Relaxed structures from a DFT study of MeOH adsorbed on amorphous HfO2 with 6.7 F per nm²

They can include metastable forms and reference structures, such as a clean host or a free molecule. Learned potentials proposed many of the starting structures, and made any amorphous part.

A slab (CF8H10Hf28O56), relaxed in r2SCAN+rVV10 with the first 49 atoms held:
103
Lattice="11.0452 0 0 -0.3012 10.8186 0 0 0 30" pbc="T T F"
H 3.936 6.808 5
O 4.146 7.473 5.655
H 0.503 1.544 6.021
H 2.618 3.776 6.006
O 1.034 0.885 6.479
O 1.971 3.436 6.627
H 6.892 8.544 6.691
O 1.544 9.102 6.869
O 9.528 8.735 7.066
Hf 3.057 7.979 7.209
H 4.377 10.627 7.22
O 2.018 6.307 7.3
O 4.565 9.685 7.311
O 6.901 8.257 7.61
Hf -0.088 9.996 7.559
O 10.165 4.413 7.75
Hf 2.333 1.742 7.914
O 4.261 1.958 7.916
Hf 1.026 4.792 7.981
H 6.879 6.044 7.958
O 9.872 0.572 8.287
O 6.962 5.309 8.578
O 7.571 2.533 8.751
Hf 8.725 8.243 8.782
O 1.72 0.124 8.932
Hf 5.617 9.168 9.042
O 1.548 3.061 9.13
Hf 8.717 4.309 9.109
O 3.958 7.954 9.117
Hf 5.618 2.347 9.356
O 9.403 6.454 9.389
O 10.53 9.066 9.431
O 5.564 0.263 9.567
Hf 8.797 1.012 9.78
O 7.66 9.826 9.836
O 0.983 5.385 9.872
O 5.046 4.194 9.951
O 6.887 7.56 9.973
O 9.74 2.813 10.215
Hf 6.206 5.764 10.69
O 1.466 8.172 10.661
Hf 0.733 10.249 10.7
Hf -0.152 6.857 10.828
Hf 0.517 3.438 10.92
O 7.726 4.499 10.956
O 4.279 2.079 11.061
O 6.846 1.814 11.203
Hf 3.387 7.977 11.179
O 5.192 9.052 11.168
O 9.96 0.185 11.26
O 0.99 1.503 11.345
O 4.187 6.149 11.363
O 10.289 5.048 11.607
O 2.791 10.202 11.584
Hf 5.145 0.306 11.659
Hf 7.386 8.712 11.735
Hf 4.022 3.966 11.798
O 9.411 8.123 11.803
O 2.037 4.131 12.177
O 6.862 6.839 12.39
O 6.684 10.443 12.522
Hf 7.369 3.161 12.629
O 5.765 4.373 12.657
O 0.433 9.904 12.721
O 0.396 6.864 12.928
Hf 10.755 1.079 12.985
O -0.045 3.16 13.236
O 2.963 8.104 13.233
O 8.816 1.791 13.317
O 3.766 2.785 13.526
O 4.454 0.14 13.588
Hf 10.282 5.133 13.588
O 8.293 4.74 13.761
Hf 10.139 8.616 13.751
Hf 2.228 10.118 13.762
O 7.9 8.682 13.898
O 1.541 1.213 14.02
O 6.439 1.817 14.144
Hf 1.9 3.339 14.116
Hf 7.875 0.195 14.18
Hf 7.504 6.624 14.245
O 9.58 10.524 14.331
O 3.289 5.24 14.368
Hf 1.885 6.872 14.399
O 9.49 6.826 14.616
F 5.481 7.194 14.722
O 0.826 5.04 14.844
Hf 4.568 1.666 14.934
O 0.943 8.628 14.864
F 3.266 0.016 15.622
F 5.208 3.678 15.621
Hf 4.622 5.603 15.749
F 2.849 2.718 15.881
F 6.777 5.675 15.95
F 6.937 10.692 16.033
F 3.155 7.125 16.055
H 6.154 0.748 16.907
O 5.357 1.32 16.966
F 4.25 5.312 17.595
H 6.247 2.897 18.005
C 5.406 2.21 18.1
H 4.479 2.776 18.104
H 5.489 1.616 19.008

A slab (CF8H10Hf28O56), relaxed in r2SCAN+rVV10 with the first 49 atoms held:
103
Lattice="11.0452 0 0 -0.3012 10.8186 0 0 0 30" pbc="T T F"
H 3.936 6.808 5
O 4.146 7.473 5.655
H 0.503 1.544 6.021
H 2.618 3.776 6.006
O 1.034 0.885 6.479
O 1.971 3.436 6.627
H 6.892 8.544 6.691
O 1.544 9.102 6.869
O 9.528 8.735 7.066
Hf 3.057 7.979 7.209
H 4.377 10.627 7.22
O 2.018 6.307 7.3
O 4.565 9.685 7.311
O 6.901 8.257 7.61
Hf -0.088 9.996 7.559
O 10.165 4.413 7.75
Hf 2.333 1.742 7.914
O 4.261 1.958 7.916
Hf 1.026 4.792 7.981
H 6.879 6.044 7.958
O 9.872 0.572 8.287
O 6.962 5.309 8.578
O 7.571 2.533 8.751
Hf 8.725 8.243 8.782
O 1.72 0.124 8.932
Hf 5.617 9.168 9.042
O 1.548 3.061 9.13
Hf 8.717 4.309 9.109
O 3.958 7.954 9.117
Hf 5.618 2.347 9.356
O 9.403 6.454 9.389
O 10.53 9.066 9.431
O 5.564 0.263 9.567
Hf 8.797 1.012 9.78
O 7.66 9.826 9.836
O 0.983 5.385 9.872
O 5.046 4.194 9.951
O 6.887 7.56 9.973
O 9.74 2.813 10.215
Hf 6.206 5.764 10.69
O 1.466 8.172 10.661
Hf 0.733 10.249 10.7
Hf -0.152 6.857 10.828
Hf 0.517 3.438 10.92
O 7.726 4.499 10.956
O 4.279 2.079 11.061
O 6.846 1.814 11.203
Hf 3.387 7.977 11.179
O 5.192 9.052 11.168
O 9.961 0.185 11.258
O 0.991 1.504 11.345
O 4.187 6.149 11.363
O 10.289 5.048 11.607
O 2.791 10.202 11.583
Hf 5.143 0.304 11.658
Hf 7.385 8.712 11.736
Hf 4.02 3.967 11.796
O 9.411 8.123 11.802
O 2.035 4.136 12.177
O 6.86 6.839 12.391
O 6.681 10.443 12.525
Hf 7.373 3.163 12.626
O 5.765 4.367 12.657
O 0.433 9.903 12.72
O 0.396 6.865 12.929
Hf 10.755 1.079 12.984
O -0.045 3.161 13.236
O 2.964 8.104 13.232
O 8.815 1.789 13.314
O 3.761 2.789 13.522
O 4.449 0.145 13.588
Hf 10.283 5.135 13.589
O 8.293 4.741 13.757
Hf 10.14 8.614 13.751
Hf 2.225 10.12 13.761
O 7.901 8.681 13.896
O 1.54 1.212 14.02
Hf 1.899 3.341 14.117
Hf 7.878 0.191 14.182
O 6.445 1.814 14.162
Hf 7.502 6.623 14.246
O 9.583 10.523 14.329
O 3.288 5.239 14.379
Hf 1.89 6.872 14.401
O 9.489 6.826 14.617
F 5.481 7.19 14.727
O 0.826 5.041 14.845
Hf 4.575 1.674 14.929
O 0.946 8.63 14.864
F 3.261 0.017 15.63
F 5.202 3.673 15.632
Hf 4.625 5.595 15.762
F 2.845 2.708 15.88
F 6.778 5.673 15.949
F 6.959 10.657 16.036
F 3.16 7.138 16.05
H 6.126 0.643 16.886
O 5.347 1.24 16.955
F 4.231 5.332 17.602
C 4.557 0.974 18.133
H 3.744 1.694 18.134
H 3.853 10.782 18.092
H 5.179 1.116 19.014
